Relaxed point defects in MgIn2GeN4 (I-42m)

Each is one defect in a periodic cell, named by the atoms that it adds and removes. Nearby atoms may have rearranged, and its site needn't be the most stable one. Unless it was free, the lattice is the bulk crystal's, which may come from another functional.

N in place of one Mg atom (Ge8In16Mg7N33, charge +2, atomic moments summing to 0.7 μB), loosely relaxed in r2SCAN:
64
Lattice="-9.6757 0 0 0 -9.6757 0 -4.8378 -4.8378 9.2946" pbc="T T T"
Mg -4.865 -9.671 0.004
Ge -7.208 -7.203 0.01
Mg -0.003 -4.809 0.006
Ge -2.47 -2.466 0.014
Ge -7.229 -2.448 0.015
N -0.242 -9.435 0.154
N -0.854 -8.824 0.91
N -6.137 -8.354 1.032
N -8.382 -6.122 1.027
N -6.106 -3.57 1.041
N -1.319 -3.537 1.034
N -3.554 -1.293 1.027
N -3.538 -6.137 1.065
N -8.26 -1.416 1.142
In -7.254 -9.677 2.301
In -4.866 -7.266 2.346
In -7.244 -4.805 2.348
In -2.41 -4.81 2.346
In -9.674 -2.421 2.304
In -4.871 -2.433 2.348
In -2.519 -9.861 2.471
In -9.492 -7.158 2.468
N -10.774 -10.831 3.648
N -5.942 -10.767 3.619
N -8.52 -8.576 3.646
N -3.693 -8.538 3.6
N -10.813 -5.981 3.599
N -5.952 -5.953 3.619
N -8.583 -3.733 3.621
N -3.722 -3.722 3.618
Mg -7.27 -2.404 4.614
Ge -9.678 -9.672 4.664
Ge -4.829 -9.67 4.655
Mg -12.095 -7.256 4.663
Mg -7.213 -7.242 4.683
Ge -9.681 -4.846 4.655
Ge -4.834 -4.84 4.655
Mg -12.109 -2.463 4.684
N -8.554 -10.796 5.677
N -3.707 -10.783 5.672
N -10.794 -8.555 5.676
N -5.905 -8.526 5.684
N -8.568 -5.969 5.672
N -3.719 -5.955 5.687
N -10.824 -3.77 5.685
N -5.969 -3.705 5.653
In -9.747 -12.085 6.894
In -4.858 -12.092 6.923
In -7.265 -9.604 6.894
In -7.259 -4.815 6.921
In -12.093 -9.667 6.97
In -9.682 -7.258 6.971
In -4.793 -7.23 7.016
In -12.118 -4.883 7.016
N -13.085 -13.041 8.127
N -6.312 -6.265 8.127
N -8.398 -13.21 8.236
N -6.139 -10.951 8.237
N -10.935 -10.949 8.26
N -13.199 -8.387 8.279
N -8.399 -8.415 8.262
N -10.963 -6.154 8.28
Ge -7.514 -11.835 9.028
Mg -9.7 -9.65 9.291

N in place of one Mg atom (Ge8In16Mg7N33, charge +4, atomic moments summing to 0.7 μB), loosely relaxed in r2SCAN:
64
Lattice="-9.6757 0 0 0 -9.6757 0 -4.8378 -4.8378 9.2946" pbc="T T T"
Ge -7.337 -7.236 0.132
Ge -2.682 -2.652 0.214
N -1.027 -8.467 0.713
N -6.202 -8.397 1.029
N -3.463 -6.231 1.018
N -6.088 -3.606 1.027
N -1.331 -3.555 1.028
N -3.58 -1.294 1.02
N -8.429 -6.088 1.07
N -8.147 -1.572 1.283
In -2.346 -9.724 2.236
In -9.622 -7.277 2.342
In -4.839 -7.294 2.305
In -7.255 -9.648 2.389
In -2.428 -4.921 2.373
In -7.27 -4.827 2.364
In -9.736 -2.475 2.378
In -4.898 -2.426 2.387
N -3.66 -8.59 3.527
N -10.805 -10.794 3.599
N -8.57 -8.567 3.649
N -10.784 -6.024 3.615
N -5.95 -5.985 3.578
N -3.714 -3.734 3.584
N -5.957 -10.77 3.665
N -8.598 -3.753 3.66
Mg -7.31 -12.08 4.633
Ge -4.793 -9.646 4.632
Mg -2.412 -7.304 4.626
Ge -4.836 -4.865 4.593
Mg -2.428 -2.441 4.632
Ge -9.704 -9.684 4.665
Mg -7.239 -7.248 4.651
Ge -9.707 -4.879 4.681
N -3.707 -5.96 5.62
N -5.961 -3.74 5.621
N -8.597 -10.806 5.698
N -3.695 -10.798 5.657
N -10.819 -8.581 5.705
N -5.905 -8.493 5.703
N -8.547 -5.989 5.718
N -10.864 -3.774 5.716
In -4.903 -12.05 6.837
In -9.734 -12.12 6.949
In -7.253 -9.659 6.891
In -7.3 -4.754 6.899
In -12.119 -9.693 6.977
In -9.724 -7.258 6.96
In -4.738 -7.197 6.969
In -12.188 -4.885 7.001
N -8.388 -13.233 8.246
N -6.13 -10.956 8.178
N -8.406 -8.412 8.228
N -11.107 -11.098 8.254
N -13.241 -8.372 8.277
N -11.017 -6.138 8.265
N -13.602 -13.373 8.487
N -5.576 -5.369 8.456
N -5.093 -13.988 8.98
Ge -7.251 -12.067 9.15
Mg -9.713 -9.804 9.285
Mg -4.867 -9.677 9.266
Ge -12.022 -7.354 9.266
Mg -9.729 -4.834 9.272

N in place of one Ge atom (Ge7In16Mg8N33, charge +1), loosely relaxed in r2SCAN:
64
Lattice="-9.6757 0 0 0 -9.6757 0 -4.8378 -4.8378 9.2946" pbc="T T T"
Ge -7.279 -7.271 0.02
Mg -4.842 -4.836 0.028
Ge -2.408 -2.399 0.017
N -1.309 -8.368 1.007
N -3.537 -6.14 1.047
N -6.146 -3.532 1.048
N -8.374 -1.304 1
N -6.192 -8.4 1.09
N -8.407 -6.182 1.087
N -1.277 -3.484 1.089
N -3.494 -1.27 1.086
In -4.844 -7.263 2.334
In -7.267 -4.839 2.335
In -2.415 -4.832 2.333
In -4.838 -2.41 2.334
In -7.324 -9.715 2.38
In -2.361 -9.638 2.381
In -9.716 -7.317 2.381
In -9.639 -2.354 2.38
N -5.965 -10.792 3.626
N -3.714 -8.559 3.628
N -10.795 -5.963 3.627
N -5.972 -5.971 3.624
N -8.562 -3.712 3.628
N -3.709 -3.707 3.623
N -10.584 -10.581 3.809
N -8.773 -8.77 3.81
Mg -7.287 -12.066 4.618
N -9.683 -9.672 4.647
Ge -4.842 -9.673 4.646
Mg -12.074 -7.278 4.618
Ge -9.681 -4.835 4.646
Ge -4.843 -4.836 4.645
Mg -12.075 -12.069 4.674
Mg -7.289 -7.283 4.673
N -8.772 -10.582 5.486
N -10.581 -8.773 5.484
N -3.717 -10.79 5.666
N -5.967 -8.559 5.666
N -8.565 -5.961 5.666
N -3.711 -5.967 5.67
N -10.797 -3.711 5.666
N -5.973 -3.705 5.668
In -9.717 -12.029 6.912
In -12.035 -9.716 6.911
In -7.324 -9.638 6.912
In -9.64 -7.318 6.912
In -4.845 -12.088 6.959
In -4.838 -7.264 6.958
In -12.091 -4.84 6.959
In -7.267 -4.833 6.958
N -13.212 -13.21 8.246
N -8.405 -13.165 8.205
N -6.187 -10.949 8.207
N -13.166 -8.406 8.203
N -10.948 -6.185 8.205
N -6.143 -6.141 8.244
N -10.983 -10.981 8.29
N -8.374 -8.372 8.289
Mg -9.681 -14.509 9.293
Ge -7.277 -12.076 9.274
Mg -4.843 -9.671 9.293
Ge -12.081 -7.272 9.273
Mg -4.843 -4.836 9.264

N in place of one Ge atom (Ge7In16Mg8N33, charge -1), loosely relaxed in r2SCAN:
64
Lattice="-9.6757 0 0 0 -9.6757 0 -4.8378 -4.8378 9.2946" pbc="T T T"
Mg -9.664 -9.674 0.01
Ge -7.259 -7.276 0.002
Ge -2.41 -7.256 0.013
Mg -9.674 -4.808 0.041
Ge -7.248 -2.446 0
N -6.12 -8.421 0.967
N -1.284 -8.378 1.045
N -8.375 -6.125 0.996
N -6.129 -3.556 1.034
N -8.359 -1.3 1.038
N -3.557 -1.329 1.019
N -3.532 -6.134 1.051
N -1.286 -3.446 1.109
In -2.505 -9.622 2.24
In -4.903 -7.257 2.28
In -7.283 -4.85 2.313
In -2.397 -4.828 2.325
In -4.834 -2.445 2.332
In -7.257 -9.646 2.377
In -9.62 -7.312 2.373
In -9.669 -2.271 2.433
N -5.934 -10.827 3.599
N -3.783 -8.558 3.577
N -8.363 -8.409 3.56
N -10.795 -5.965 3.609
N -5.928 -5.911 3.598
N -8.593 -3.704 3.601
N -3.676 -3.702 3.634
N -10.922 -10.524 3.952
N -10.658 -9.227 4.261
Mg -2.47 -7.243 4.548
Ge -4.873 -9.681 4.644
Mg -7.204 -7.229 4.64
Ge -9.702 -4.833 4.642
Ge -4.805 -4.837 4.649
Mg -7.22 -2.453 4.662
Mg -12.14 -12.092 4.773
N -10.915 -8.754 5.519
N -3.796 -10.813 5.712
N -5.935 -8.545 5.694
N -3.697 -5.979 5.666
N -8.565 -5.949 5.668
N -5.929 -3.766 5.694
N -10.804 -3.726 5.69
N -8.374 -10.999 5.768
In -9.655 -7.352 6.843
In -7.27 -9.732 6.91
In -9.612 -12.088 6.956
In -4.906 -12.102 7.021
In -12.126 -9.784 7.001
In -4.823 -7.268 6.97
In -12.085 -4.86 6.97
In -7.268 -4.833 6.983
N -13.214 -13.233 8.249
N -8.367 -8.387 8.235
N -10.96 -6.232 8.185
N -8.361 -13.263 8.329
N -10.959 -11.011 8.271
N -6.115 -10.946 8.344
N -13.195 -8.395 8.25
N -6.123 -6.142 8.259
Mg -9.692 -4.887 9.249
Mg -9.663 -9.692 9.276
Ge -7.254 -7.255 9.278

N in place of one Ge atom (Ge7In16Mg8N33, charge -3), loosely relaxed in r2SCAN:
64
Lattice="-9.6757 0 0 0 -9.6757 0 -4.8378 -4.8378 9.2946" pbc="T T T"
Mg -9.655 -9.686 0.033
Ge -2.41 -7.248 0.026
Ge -7.238 -2.446 0.004
Ge -2.389 -2.437 -0.001
Mg -9.677 -4.807 0.061
N -6.1 -8.438 0.921
N -8.388 -6.152 0.987
N -6.127 -3.576 1.034
N -8.34 -1.31 1.044
N -3.561 -1.338 0.995
N -1.29 -8.38 1.051
N -3.534 -6.132 1.065
N -1.244 -3.435 1.133
In -2.542 -9.622 2.239
In -4.937 -7.256 2.269
In -7.299 -4.873 2.31
In -2.376 -4.818 2.324
In -4.827 -2.455 2.319
In -7.225 -9.664 2.36
In -9.626 -7.357 2.426
In -9.668 -2.209 2.536
N -8.193 -8.309 3.499
N -5.921 -10.847 3.609
N -3.835 -8.551 3.566
N -10.798 -5.968 3.622
N -5.901 -5.884 3.598
N -8.57 -3.736 3.609
N -3.664 -3.694 3.635
N -11.047 -10.5 3.887
N -10.724 -9.208 4.238
Mg -2.51 -7.239 4.529
Ge -4.873 -9.688 4.658
Mg -7.153 -7.183 4.677
Ge -9.683 -4.846 4.653
Ge -4.79 -4.821 4.654
Mg -7.222 -2.467 4.656
Mg -12.137 -12.071 4.758
N -11.038 -8.721 5.48
N -8.423 -10.965 5.702
N -3.809 -10.82 5.737
N -5.92 -8.547 5.72
N -8.562 -5.951 5.703
N -3.7 -5.972 5.676
N -5.926 -3.761 5.702
N -10.803 -3.723 5.683
In -9.667 -7.45 6.805
In -9.607 -12.078 6.938
In -7.298 -9.734 6.89
In -4.911 -12.102 7.036
In -12.125 -9.763 7.004
In -4.808 -7.268 6.991
In -12.065 -4.869 6.976
In -7.264 -4.838 6.994
N -13.221 -13.246 8.243
N -10.944 -6.252 8.176
N -8.354 -13.244 8.321
N -10.959 -11.018 8.265
N -6.13 -10.936 8.34
N -13.201 -8.401 8.275
N -8.334 -8.399 8.257
N -6.11 -6.137 8.271
Mg -9.681 -4.904 9.217
Ge -12.101 -12.128 9.287
Mg -9.656 -9.691 9.264

N in place of one Ge atom (Ge7In16Mg8N33, charge -2, atomic moments summing to 0.7 μB), loosely relaxed in r2SCAN:
64
Lattice="-9.6757 0 0 0 -9.6757 0 -4.8378 -4.8378 9.2946" pbc="T T T"
Mg -9.66 -9.681 0.023
Ge -2.412 -7.255 0.027
Ge -7.247 -2.447 0.005
Mg -9.68 -4.804 0.062
N -6.106 -8.429 0.927
N -8.388 -6.146 0.995
N -6.131 -3.563 1.038
N -8.349 -1.305 1.049
N -3.567 -1.333 0.998
N -1.293 -8.387 1.053
N -3.533 -6.131 1.063
N -1.266 -3.426 1.133
In -2.528 -9.636 2.255
In -4.926 -7.259 2.272
In -7.3 -4.864 2.31
In -2.382 -4.826 2.33
In -4.826 -2.451 2.327
In -7.228 -9.647 2.365
In -9.623 -7.356 2.417
In -9.674 -2.217 2.514
N -8.244 -8.35 3.533
N -5.926 -10.841 3.602
N -3.818 -8.554 3.569
N -10.794 -5.97 3.619
N -5.907 -5.885 3.591
N -8.583 -3.722 3.606
N -3.664 -3.696 3.635
N -10.986 -10.529 3.89
N -10.682 -9.224 4.243
Mg -2.491 -7.252 4.541
Ge -4.876 -9.685 4.651
Mg -7.16 -7.191 4.659
Ge -9.692 -4.841 4.65
Ge -4.792 -4.824 4.652
Mg -7.218 -2.461 4.66
Mg -12.138 -12.072 4.763
N -10.978 -8.733 5.501
N -8.409 -10.97 5.722
N -3.812 -10.817 5.728
N -5.925 -8.545 5.713
N -3.698 -5.975 5.671
N -8.562 -5.948 5.691
N -5.926 -3.764 5.702
N -10.803 -3.726 5.69
In -9.664 -7.423 6.798
In -9.612 -12.074 6.943
In -7.282 -9.738 6.894
In -4.91 -12.098 7.033
In -12.13 -9.764 6.992
In -4.809 -7.269 6.982
In -12.075 -4.867 6.972
In -7.264 -4.834 6.991
N -13.217 -13.242 8.243
N -8.349 -8.397 8.24
N -10.95 -6.258 8.17
N -8.358 -13.247 8.319
N -10.964 -11.008 8.265
N -6.128 -10.939 8.349
N -13.202 -8.4 8.27
N -6.117 -6.144 8.265
Mg -9.687 -4.899 9.219
Ge -12.102 -12.118 9.287
Mg -9.662 -9.691 9.273
Ge -7.246 -7.264 9.284

N in place of one In atom (Ge8In15Mg8N33, charge +2), loosely relaxed in r2SCAN:
64
Lattice="-9.6757 0 0 0 -9.6757 0 -4.8378 -4.8378 9.2946" pbc="T T T"
Mg -0.015 -9.586 0.027
Ge -2.379 -7.292 0.008
Ge -7.336 -7.208 0.005
Mg -0.028 -4.918 0.037
N -1.305 -8.368 0.994
N -6.153 -8.336 0.995
N -3.572 -6.161 0.987
N -8.407 -6.139 1.005
N -6.163 -3.513 1.026
N -1.293 -3.534 1.026
N -8.424 -1.279 1.034
N -3.553 -1.308 1.023
In -2.567 -4.763 2.136
In -7.212 -9.679 2.175
In -2.416 -9.597 2.226
In -7.291 -4.904 2.227
In -4.857 -7.252 2.302
In -9.697 -2.409 2.309
In -4.869 -2.395 2.296
N -9.631 -7.311 3.366
N -8.814 -8.162 3.515
N -10.47 -6.498 3.481
N -10.849 -10.785 3.579
N -6.025 -10.749 3.582
N -3.766 -8.587 3.57
N -5.943 -5.915 3.571
N -8.534 -3.713 3.572
N -3.706 -3.726 3.585
Mg -7.235 -12.075 4.623
Ge -4.876 -9.664 4.623
Ge -4.84 -4.83 4.623
Mg -2.476 -2.415 4.621
Mg -2.56 -7.396 4.688
Mg -7.132 -7.103 4.709
Ge -9.917 -9.839 4.824
Ge -9.449 -4.646 4.829
N -8.576 -10.773 5.641
N -5.999 -8.538 5.644
N -3.701 -5.959 5.629
N -10.814 -3.736 5.627
N -3.76 -10.783 5.652
N -10.85 -8.548 5.729
N -8.535 -5.951 5.731
N -5.958 -3.718 5.654
In -9.694 -12.091 7.014
In -4.857 -12.088 6.976
In -12.201 -9.7 7.04
In -7.265 -9.656 6.975
In -4.846 -7.251 6.965
In -9.697 -7.249 7.034
In -12.122 -4.846 6.973
In -7.187 -4.795 7.052
N -13.208 -13.208 8.22
N -8.403 -13.207 8.23
N -10.994 -10.977 8.219
N -6.18 -10.975 8.221
N -8.383 -8.378 8.268
N -13.26 -8.35 8.275
N -6.114 -6.152 8.267
N -11.003 -6.121 8.27
Mg -9.672 -14.5 9.275
Mg -9.733 -9.669 9.261
Ge -12.124 -7.251 9.293
Ge -7.266 -7.236 9.284

N in place of one In atom (Ge8In15Mg8N33, charge +4), loosely relaxed in r2SCAN:
64
Lattice="-9.6757 0 0 0 -9.6757 0 -4.8378 -4.8378 9.2946" pbc="T T T"
Ge -7.281 -2.43 0.004
Ge -2.427 -2.393 -0.001
N -1.363 -8.444 0.885
N -8.343 -6.05 0.883
N -6.149 -8.343 1.011
N -3.565 -6.153 1.005
N -6.158 -3.537 1.044
N -1.304 -3.521 1.038
N -8.408 -1.305 1.043
N -3.556 -1.29 1.038
In -7.166 -9.734 2.167
In -2.55 -4.762 2.163
In -2.431 -9.614 2.287
In -4.853 -7.251 2.311
In -7.279 -4.887 2.293
In -9.695 -2.415 2.321
In -4.857 -2.41 2.334
N -9.691 -7.262 3.322
N -8.873 -8.128 3.436
N -10.515 -6.405 3.45
N -10.849 -10.795 3.583
N -6.011 -10.762 3.601
N -3.763 -8.578 3.579
N -5.943 -5.929 3.579
N -8.536 -3.71 3.584
N -3.699 -3.74 3.598
Mg -7.239 -12.068 4.635
Ge -4.872 -9.666 4.636
Ge -4.839 -4.834 4.633
Mg -2.474 -2.432 4.632
Mg -2.576 -7.399 4.721
Mg -7.13 -7.102 4.723
Ge -9.939 -9.857 4.838
Ge -9.446 -4.644 4.841
N -5.996 -8.533 5.649
N -3.712 -5.967 5.647
N -8.589 -10.771 5.655
N -3.75 -10.784 5.654
N -10.851 -8.548 5.726
N -8.535 -5.955 5.726
N -10.8 -3.733 5.653
N -5.961 -3.72 5.653
In -9.691 -12.093 7.017
In -4.854 -12.09 6.959
In -12.196 -9.7 7.031
In -7.279 -9.634 6.963
In -9.694 -7.25 7.024
In -4.851 -7.25 6.977
In -12.108 -4.869 6.966
In -7.187 -4.805 7.032
N -13.205 -13.218 8.21
N -8.391 -13.216 8.248
N -10.993 -10.972 8.242
N -6.176 -10.96 8.208
N -13.254 -8.365 8.282
N -8.385 -8.364 8.282
N -10.998 -6.139 8.283
N -6.118 -6.134 8.284
Ge -7.266 -12.059 9.249
Mg -14.463 -14.481 9.289
Ge -12.121 -12.112 9.252
Mg -9.717 -9.667 9.271
Mg -4.92 -9.693 9.287
Mg -9.674 -4.83 9.275

N in place of one In atom (Ge8In15Mg8N33, charge -2), loosely relaxed in r2SCAN:
64
Lattice="-9.6757 0 0 0 -9.6757 0 -4.8378 -4.8378 9.2946" pbc="T T T"
Ge -7.266 -2.442 0.044
Mg -9.596 -9.645 0.055
Mg -4.835 -4.822 0.058
Ge -2.429 -2.407 0.062
Mg -4.817 -0.04 0.054
N -0.79 -7.823 0.789
N -8.549 -6.354 0.951
N -3.501 -6.109 1.04
N -6.14 -8.434 1.051
N -6.192 -3.597 1.091
N -1.318 -3.531 1.069
N -8.354 -1.307 1.071
N -3.519 -1.291 1.104
N -9.911 -6.661 1.176
In -2.218 -9.549 2.287
In -4.807 -7.285 2.306
In -7.393 -4.953 2.315
In -7.321 -9.64 2.419
In -2.279 -4.941 2.403
In -9.693 -2.403 2.353
In -4.83 -2.445 2.361
N -5.952 -10.815 3.645
N -3.689 -8.581 3.592
N -5.975 -5.986 3.564
N -3.71 -3.766 3.626
N -8.573 -3.747 3.621
N -10.814 -10.834 3.674
N -8.58 -8.575 3.687
N -10.844 -5.956 3.83
Ge -4.819 -9.672 4.633
Mg -7.334 -7.245 4.598
Ge -4.851 -4.881 4.624
Ge -9.676 -9.678 4.65
Mg -12.055 -7.319 4.653
Ge -9.698 -4.861 4.688
Mg -12.094 -2.445 4.669
Mg -7.273 -2.444 4.652
N -5.937 -8.505 5.641
N -8.582 -10.84 5.714
N -3.714 -10.796 5.689
N -3.763 -6.013 5.681
N -8.536 -5.936 5.748
N -5.965 -3.755 5.668
N -10.807 -8.616 5.76
N -10.762 -3.684 5.763
In -4.844 -12.112 6.929
In -7.311 -9.587 6.854
In -12.067 -4.92 6.894
In -9.664 -12.089 7.047
In -12.114 -9.711 7.027
In -9.681 -7.267 6.969
In -4.861 -7.261 7.012
In -7.231 -4.844 7.009
N -6.195 -10.899 8.059
N -13.189 -13.291 8.154
N -8.317 -13.22 8.346
N -13.244 -8.406 8.316
N -8.374 -8.359 8.288
N -10.98 -6.171 8.287
N -6.117 -6.106 8.349
N -11.003 -11.001 8.365
Ge -7.234 -11.951 9.213
Ge -12.106 -12.244 9.261
Mg -4.979 -9.674 9.269

N in place of one In atom (Ge8In15Mg8N33, charge +3, atomic moments summing to 0.7 μB), loosely relaxed in r2SCAN:
64
Lattice="-9.6757 0 0 0 -9.6757 0 -4.8378 -4.8378 9.2946" pbc="T T T"
Mg -4.852 -4.843 0.026
Ge -7.303 -2.426 0.034
Ge -2.432 -2.426 0.016
Mg -0.112 -4.866 0.102
N -1.448 -8.503 0.816
N -3.531 -6.151 1.034
N -6.19 -3.575 1.046
N -3.566 -1.304 1.019
N -6.114 -8.39 1.059
N -1.317 -3.514 1.088
N -8.396 -1.283 1.076
N -8.806 -6.398 1.675
In -2.472 -9.659 2.295
In -7.323 -9.599 2.307
In -4.825 -7.242 2.335
In -2.359 -4.903 2.29
In -9.698 -2.388 2.349
In -4.854 -2.423 2.318
In -7.249 -4.793 2.408
N -9.362 -6.944 2.756
N -8.841 -8.09 3.348
N -10.413 -6.273 3.417
N -10.817 -10.718 3.586
N -6.003 -10.736 3.573
N -3.723 -8.549 3.601
N -5.954 -5.952 3.6
N -3.681 -3.775 3.57
N -8.561 -3.691 3.636
Mg -7.255 -12.032 4.64
Ge -4.853 -9.657 4.624
Mg -2.407 -7.314 4.618
Ge -4.822 -4.839 4.638
Mg -2.444 -2.414 4.593
Ge -9.847 -9.566 4.657
Mg -7.207 -7.169 4.687
Ge -9.553 -4.843 4.694
N -3.734 -10.79 5.645
N -8.606 -10.65 5.58
N -5.981 -8.54 5.644
N -3.7 -5.991 5.639
N -10.814 -3.781 5.589
N -5.952 -3.714 5.649
N -8.537 -5.979 5.738
N -10.862 -8.506 5.765
In -9.714 -12.052 6.865
In -4.852 -12.077 6.939
In -12.094 -4.885 6.936
In -12.18 -9.673 7.003
In -7.267 -9.632 6.963
In -9.685 -7.252 7.047
In -4.838 -7.281 6.979
In -7.219 -4.824 6.992
N -13.232 -13.227 8.236
N -8.443 -13.179 8.169
N -6.147 -10.964 8.237
N -11.041 -10.991 8.292
N -8.386 -8.394 8.294
N -6.137 -6.153 8.271
N -11.027 -6.148 8.292
N -13.279 -8.429 8.355
Ge -12.015 -12.275 9.22
Ge -7.327 -12.059 9.203
Mg -14.489 -4.866 9.281
Mg -9.682 -4.852 9.268

N in place of one In atom (Ge8In15Mg8N33, charge +1, atomic moments summing to 0.7 μB), relaxed in r2SCAN:
64
Lattice="-9.6757 0 0 0 -9.6757 0 -4.8378 -4.8378 9.2946" pbc="T T T"
Mg -0.028 -4.884 0.029
Ge -2.402 -2.426 0.027
N -1.41 -8.488 0.784
N -8.41 -6.153 0.945
N -6.144 -8.347 1.028
N -3.53 -6.143 1.045
N -6.152 -3.534 1.016
N -3.526 -1.283 1.029
N -1.295 -3.559 1.085
N -8.4 -1.297 1.057
In -7.183 -9.711 2.203
In -7.32 -4.916 2.225
In -2.404 -9.611 2.299
In -4.858 -7.238 2.329
In -2.375 -4.914 2.325
In -4.825 -2.444 2.289
In -9.679 -2.422 2.355
N -10.21 -7.435 3.439
N -10.821 -10.759 3.592
N -5.977 -10.776 3.584
N -3.747 -8.568 3.582
N -10.5 -6.14 3.59
N -5.966 -5.919 3.58
N -3.682 -3.753 3.583
N -8.494 -3.714 3.59
N -9.071 -7.991 3.76
Ge -4.858 -9.659 4.629
Mg -7.277 -7.118 4.641
Ge -4.839 -4.835 4.622
Mg -7.234 -2.406 4.622
Mg -2.443 -2.41 4.614
Ge -9.825 -9.657 4.704
Mg -2.473 -7.383 4.672
Ge -9.497 -4.822 4.687
N -8.564 -10.718 5.584
N -6.01 -8.512 5.598
N -3.698 -5.974 5.622
N -10.774 -3.764 5.567
N -3.746 -10.778 5.664
N -5.944 -3.717 5.667
N -10.865 -8.579 5.816
N -8.513 -5.931 5.801
In -9.694 -12.079 6.881
In -7.274 -9.624 6.929
In -4.85 -7.252 6.936
In -12.073 -4.849 6.917
In -4.838 -12.092 6.971
In -9.684 -7.253 7.037
In -7.191 -4.811 7.04
In -12.165 -9.712 7.066
N -13.179 -13.229 8.195
N -8.413 -13.176 8.203
N -10.944 -11.014 8.229
N -6.175 -10.943 8.195
N -8.361 -8.378 8.287
N -13.268 -8.348 8.278
N -6.1 -6.156 8.293
N -10.994 -6.114 8.279
Ge -7.303 -12.035 9.212
Mg -9.663 -14.492 9.266
Ge -12.141 -12.073 9.281
Mg -9.684 -9.683 9.286
Ge -12.111 -7.26 9.287
Mg -14.44 -4.828 9.259

N in place of one In atom (Ge8In15Mg8N33, charge -1, atomic moments summing to 0.7 μB), loosely relaxed in r2SCAN:
64
Lattice="-9.6757 0 0 0 -9.6757 0 -4.8378 -4.8378 9.2946" pbc="T T T"
Mg -9.563 -9.66 0.004
Mg -0.135 -4.863 0.005
Ge -7.267 -2.439 0.035
Ge -2.41 -2.406 0.048
Mg -4.83 -0.035 0.037
Mg -4.832 -4.823 0.056
N -0.884 -7.962 0.909
N -6.147 -8.439 1.049
N -8.614 -6.446 1.025
N -3.494 -6.12 1.035
N -6.185 -3.584 1.087
N -1.32 -3.538 1.071
N -8.351 -1.303 1.065
N -3.476 -1.243 1.091
N -9.966 -6.76 1.266
In -2.252 -9.538 2.318
In -4.831 -7.263 2.287
In -7.403 -4.946 2.308
In -9.675 -2.42 2.333
In -7.326 -9.635 2.42
In -2.288 -4.944 2.406
In -4.819 -2.426 2.351
N -10.785 -10.786 3.612
N -5.94 -10.8 3.632
N -3.683 -8.542 3.572
N -5.986 -5.975 3.552
N -3.707 -3.753 3.613
N -8.571 -3.742 3.615
N -8.562 -8.568 3.703
N -10.825 -5.961 3.813
Ge -4.81 -9.66 4.622
Mg -7.326 -7.236 4.605
Ge -4.854 -4.867 4.611
Mg -12.08 -2.421 4.636
Mg -7.273 -2.432 4.644
Ge -9.659 -9.66 4.659
Mg -12.055 -7.295 4.668
Ge -9.696 -4.855 4.686
N -5.924 -8.511 5.643
N -8.587 -10.838 5.728
N -3.697 -10.781 5.667
N -3.769 -6.002 5.672
N -8.534 -5.926 5.749
N -10.762 -3.662 5.742
N -5.967 -3.744 5.655
N -10.81 -8.616 5.759
In -4.833 -12.104 6.9
In -7.288 -9.605 6.871
In -12.062 -4.906 6.877
In -12.114 -9.709 7.035
In -9.675 -7.265 6.962
In -4.848 -7.262 7.011
In -7.225 -4.835 7.004
In -9.68 -12.085 7.064
N -13.196 -13.283 8.137
N -6.165 -10.924 8.093
N -8.323 -13.225 8.347
N -13.251 -8.419 8.332
N -8.365 -8.356 8.286
N -10.982 -6.17 8.276
N -6.107 -6.101 8.343
N -11.032 -11.001 8.393
Ge -7.229 -11.974 9.218
Ge -12.132 -12.259 9.273

Mg in place of one N atom (Ge8In16Mg9N31, charge +1), loosely relaxed in r2SCAN:
64
Lattice="-9.6757 0 0 0 -9.6757 0 -4.8378 -4.8378 9.2946" pbc="T T T"
Ge -2.436 -7.254 0.015
Ge -7.261 -2.42 0.012
Mg -4.893 -0.043 0.032
N -8.383 -6.09 0.898
N -6.165 -8.374 0.968
N -1.323 -8.403 1.004
N -3.539 -6.129 1.016
N -6.139 -3.522 1.017
N -1.303 -3.548 0.986
N -8.426 -1.319 1.006
N -3.541 -1.306 1.011
In -7.433 -9.558 2.248
In -9.555 -7.345 2.187
In -7.286 -4.858 2.239
In -2.421 -9.699 2.325
In -4.854 -7.28 2.25
In -2.376 -4.868 2.286
In -9.703 -2.453 2.314
In -4.884 -2.362 2.298
N -5.808 -5.802 3.441
N -10.748 -6.069 3.549
N -3.619 -3.607 3.542
N -10.822 -10.852 3.63
N -6.097 -10.739 3.561
N -3.773 -8.579 3.574
N -8.574 -3.781 3.572
Mg -8.092 -7.962 4.541
Ge -4.698 -4.707 4.519
Ge -4.943 -9.645 4.582
Mg -2.434 -7.32 4.596
Ge -9.666 -4.919 4.584
Mg -7.301 -2.478 4.613
Mg -12.093 -12.082 4.679
Ge -9.674 -9.848 4.737
Mg -6.389 -6.365 5.239
N -6.131 -8.446 5.574
N -8.477 -6.089 5.599
N -3.812 -6.005 5.613
N -10.805 -3.843 5.647
N -5.99 -3.833 5.631
N -3.846 -10.769 5.653
N -10.843 -8.614 5.694
N -8.577 -11.004 5.788
In -4.896 -12.134 6.938
In -12.15 -4.899 6.935
In -9.75 -12.223 7.017
In -12.145 -9.729 6.956
In -7.324 -9.732 6.97
In -9.729 -7.308 6.999
In -4.78 -7.345 7.07
In -7.357 -4.764 7.094
N -13.241 -13.239 8.203
N -10.994 -10.998 8.22
N -6.164 -11.005 8.229
N -6.175 -6.172 8.189
N -11.007 -6.15 8.238
N -13.196 -8.419 8.29
N -8.399 -8.403 8.254
N -8.443 -13.242 8.364
Ge -12.123 -12.1 9.232
Mg -9.701 -9.693 9.285
Mg -4.88 -9.698 9.259
Ge -7.289 -7.282 9.28
Mg -4.869 -4.855 9.258
